Relaxed structures from a DFT study of the reaction PH3(g) → PH2* + H* (dissociative adsorption) at the two atoms of one dimer (bare Ge and bare Ge) on otherwise H-covered Si(001)-2×1

They can include metastable forms and reference structures, such as a clean host or a free molecule. Learned potentials proposed many of the starting structures, and made any amorphous part.

A slab (Ge2H49PSi110), relaxed in r2SCAN+rVV10 with the first 64 atoms held:
162
Lattice="15.3748 0 0 0 15.3748 0 0 0 27.5" pbc="T T F"
H 1.922 0.789 6
H 5.766 0.789 6
H 9.609 0.789 6
H 13.453 0.789 6
H 1.922 3.055 6
H 5.766 3.055 6
H 9.609 3.055 6
H 13.453 3.055 6
H 1.922 4.633 6
H 5.766 4.633 6
H 9.609 4.633 6
H 13.453 4.633 6
H 1.922 6.899 6
H 5.766 6.899 6
H 9.609 6.899 6
H 13.453 6.899 6
H 1.922 8.476 6
H 5.766 8.476 6
H 9.609 8.476 6
H 13.453 8.476 6
H 1.922 10.742 6
H 5.766 10.742 6
H 9.609 10.742 6
H 13.453 10.742 6
H 1.922 12.32 6
H 5.766 12.32 6
H 9.609 12.32 6
H 13.453 12.32 6
H 1.922 14.586 6
H 5.766 14.586 6
H 9.609 14.586 6
H 13.453 14.586 6
Si 1.922 1.922 6.968
Si 5.766 1.922 6.968
Si 9.609 1.922 6.968
Si 13.453 1.922 6.968
Si 1.922 5.766 6.968
Si 5.766 5.766 6.968
Si 9.609 5.766 6.968
Si 13.453 5.766 6.968
Si 1.922 9.609 6.968
Si 5.766 9.609 6.968
Si 9.609 9.609 6.968
Si 13.453 9.609 6.968
Si 1.922 13.453 6.968
Si 5.766 13.453 6.968
Si 9.609 13.453 6.968
Si 13.453 13.453 6.968
Si 0 1.922 8.327
Si 3.844 1.922 8.327
Si 7.687 1.922 8.327
Si 11.531 1.922 8.327
Si 0 5.766 8.327
Si 3.844 5.766 8.327
Si 7.687 5.766 8.327
Si 11.531 5.766 8.327
Si 0 9.609 8.327
Si 3.844 9.609 8.327
Si 7.687 9.609 8.327
Si 11.531 9.609 8.327
Si 0 13.453 8.327
Si 3.844 13.453 8.327
Si 7.687 13.453 8.327
Si 11.531 13.453 8.327
Si 3.877 0 9.685
Si 7.656 0 9.684
Si 11.566 0 9.683
Si 15.342 0 9.683
Si 3.874 3.843 9.682
Si 7.659 3.844 9.685
Si 11.566 3.843 9.684
Si 15.338 3.844 9.685
Si 3.873 7.687 9.683
Si 7.66 7.687 9.684
Si 11.565 7.687 9.687
Si 15.335 7.687 9.685
Si 3.874 11.532 9.682
Si 7.659 11.531 9.685
Si 11.566 11.532 9.684
Si 15.338 11.531 9.685
Si 1.922 0 10.959
Si 9.611 0 10.957
Si 1.919 3.843 10.957
Si 9.614 3.845 10.961
Si 1.917 7.688 10.955
Si 9.61 7.687 10.964
Si 1.919 11.532 10.957
Si 9.614 11.529 10.961
Si 5.767 0 11.126
Si 13.455 0 11.125
Si 5.764 3.838 11.118
Si 13.451 3.849 11.131
Si 5.767 7.687 11.117
Si 13.451 7.687 11.134
Si 5.764 11.537 11.118
Si 13.451 11.525 11.13
Si 1.922 1.923 12.275
Si 9.615 1.921 12.273
Si 1.912 5.766 12.271
Si 9.648 5.766 12.282
Si 1.913 9.609 12.272
Si 9.647 9.608 12.283
Si 1.921 13.452 12.275
Si 9.615 13.453 12.273
Si 5.768 1.922 12.529
Si 13.452 1.922 12.524
Si 5.755 5.763 12.512
Si 13.426 5.766 12.539
Si 5.755 9.612 12.513
Si 13.426 9.609 12.539
Si 5.768 13.453 12.529
Si 13.452 13.453 12.524
Si 7.793 5.713 13.727
Si 7.793 9.661 13.728
Si 0.108 1.922 13.767
Si 3.736 1.922 13.768
Si 7.801 1.916 13.766
Si 11.425 1.925 13.769
Si 0.096 5.765 13.762
Si 3.73 5.762 13.76
Si 11.419 5.843 13.82
Si 11.42 9.532 13.82
Si 0.096 9.61 13.762
Si 3.73 9.613 13.761
Si 11.425 13.45 13.769
Si 0.107 13.453 13.767
Si 3.736 13.454 13.767
Si 7.801 13.458 13.766
Ge 8.605 7.686 14.833
Si 0.717 0 14.986
Si 3.125 0 14.987
Si 8.414 0 14.988
Si 10.822 0 14.984
Si 0.714 3.847 14.985
Si 3.123 3.844 14.984
Si 8.434 3.83 14.98
Si 10.844 3.865 14.969
Si 0.703 7.687 14.981
Si 3.112 7.687 14.97
Si 0.713 11.528 14.984
Si 3.122 11.532 14.984
Si 8.434 11.544 14.981
Si 10.844 11.509 14.97
Ge 11.094 7.687 15.43
H 0.184 0 16.381
H 3.661 0 16.381
H 7.874 0 16.381
H 11.352 0 16.381
H 0.184 3.846 16.381
H 11.345 3.835 16.378
H 3.667 3.858 16.377
H 7.88 3.854 16.371
H 0.184 7.687 16.382
H 3.649 7.687 16.37
H 0.184 11.529 16.381
H 3.664 11.521 16.377
H 7.88 11.521 16.372
H 11.345 11.54 16.378
H 5.972 7.682 16.832
P 7.382 7.681 16.891
H 7.614 6.593 17.753
H 7.616 8.764 17.76

A slab (Ge2H49PSi110), relaxed in r2SCAN+rVV10 with the first 64 atoms held:
162
Lattice="15.3748 0 0 0 15.3748 0 0 0 27.5" pbc="T T F"
H 1.922 0.789 6
H 5.766 0.789 6
H 9.609 0.789 6
H 13.453 0.789 6
H 1.922 3.055 6
H 5.766 3.055 6
H 9.609 3.055 6
H 13.453 3.055 6
H 1.922 4.633 6
H 5.766 4.633 6
H 9.609 4.633 6
H 13.453 4.633 6
H 1.922 6.899 6
H 5.766 6.899 6
H 9.609 6.899 6
H 13.453 6.899 6
H 1.922 8.476 6
H 5.766 8.476 6
H 9.609 8.476 6
H 13.453 8.476 6
H 1.922 10.742 6
H 5.766 10.742 6
H 9.609 10.742 6
H 13.453 10.742 6
H 1.922 12.32 6
H 5.766 12.32 6
H 9.609 12.32 6
H 13.453 12.32 6
H 1.922 14.586 6
H 5.766 14.586 6
H 9.609 14.586 6
H 13.453 14.586 6
Si 1.922 1.922 6.968
Si 5.766 1.922 6.968
Si 9.609 1.922 6.968
Si 13.453 1.922 6.968
Si 1.922 5.766 6.968
Si 5.766 5.766 6.968
Si 9.609 5.766 6.968
Si 13.453 5.766 6.968
Si 1.922 9.609 6.968
Si 5.766 9.609 6.968
Si 9.609 9.609 6.968
Si 13.453 9.609 6.968
Si 1.922 13.453 6.968
Si 5.766 13.453 6.968
Si 9.609 13.453 6.968
Si 13.453 13.453 6.968
Si 0 1.922 8.327
Si 3.844 1.922 8.327
Si 7.687 1.922 8.327
Si 11.531 1.922 8.327
Si 0 5.766 8.327
Si 3.844 5.766 8.327
Si 7.687 5.766 8.327
Si 11.531 5.766 8.327
Si 0 9.609 8.327
Si 3.844 9.609 8.327
Si 7.687 9.609 8.327
Si 11.531 9.609 8.327
Si 0 13.453 8.327
Si 3.844 13.453 8.327
Si 7.687 13.453 8.327
Si 11.531 13.453 8.327
Si 3.877 0 9.685
Si 7.656 0 9.684
Si 11.565 0 9.683
Si 15.342 0 9.683
Si 3.874 3.843 9.682
Si 7.659 3.844 9.685
Si 11.566 3.843 9.683
Si 15.338 3.844 9.685
Si 3.874 7.687 9.683
Si 7.66 7.687 9.684
Si 11.565 7.687 9.687
Si 15.335 7.687 9.685
Si 3.874 11.532 9.682
Si 7.659 11.531 9.685
Si 11.566 11.532 9.684
Si 15.338 11.531 9.685
Si 1.922 0 10.958
Si 9.611 0 10.957
Si 1.92 3.844 10.957
Si 9.615 3.845 10.961
Si 1.918 7.687 10.956
Si 9.61 7.687 10.964
Si 1.919 11.532 10.957
Si 9.614 11.529 10.961
Si 5.767 0 11.126
Si 13.455 0 11.124
Si 5.765 3.838 11.118
Si 13.451 3.85 11.131
Si 5.767 7.688 11.118
Si 13.452 7.687 11.134
Si 5.764 11.537 11.118
Si 13.451 11.525 11.131
Si 1.921 1.922 12.274
Si 9.615 1.921 12.273
Si 1.914 5.766 12.273
Si 9.649 5.765 12.282
Si 1.914 9.609 12.272
Si 9.648 9.609 12.282
Si 1.921 13.453 12.274
Si 9.615 13.453 12.273
Si 5.768 1.922 12.528
Si 13.452 1.922 12.523
Si 5.756 5.763 12.513
Si 13.427 5.767 12.54
Si 5.755 9.612 12.513
Si 13.427 9.608 12.539
Si 5.767 13.453 12.528
Si 13.451 13.453 12.523
Si 7.794 5.711 13.726
Si 7.793 9.662 13.728
Si 0.107 1.922 13.766
Si 3.735 1.921 13.766
Si 7.801 1.915 13.766
Si 11.425 1.924 13.768
Si 0.097 5.765 13.762
Si 3.732 5.762 13.763
Si 11.419 5.843 13.82
Si 11.42 9.532 13.82
Si 0.097 9.61 13.762
Si 3.731 9.614 13.762
Si 0.107 13.453 13.765
Si 3.735 13.454 13.766
Si 7.801 13.458 13.766
Si 11.425 13.45 13.768
Ge 8.605 7.686 14.829
Si 0.716 0 14.985
Si 3.124 0 14.986
Si 8.414 -0.001 14.988
Si 10.822 0 14.984
Si 0.713 3.846 14.984
Si 3.121 3.842 14.984
Si 8.435 3.829 14.981
Si 10.845 3.864 14.969
Si 0.705 7.688 14.982
Si 3.114 7.688 14.971
Si 0.712 11.529 14.983
Si 3.12 11.534 14.984
Si 8.435 11.544 14.981
Si 10.845 11.51 14.969
Ge 11.09 7.688 15.428
H 0.184 0 16.38
H 3.661 0 16.38
H 7.874 -0.001 16.381
H 11.352 0 16.381
H 0.184 3.844 16.381
H 3.66 3.848 16.378
H 11.346 3.832 16.377
H 7.88 3.854 16.371
H 0.188 7.687 16.383
H 3.651 7.69 16.371
H 0.183 11.531 16.38
H 3.659 11.528 16.378
H 7.882 11.522 16.372
H 11.346 11.541 16.377
H 5.983 7.588 16.837
P 7.39 7.674 16.887
H 7.562 8.792 17.724
H 7.694 6.627 17.777
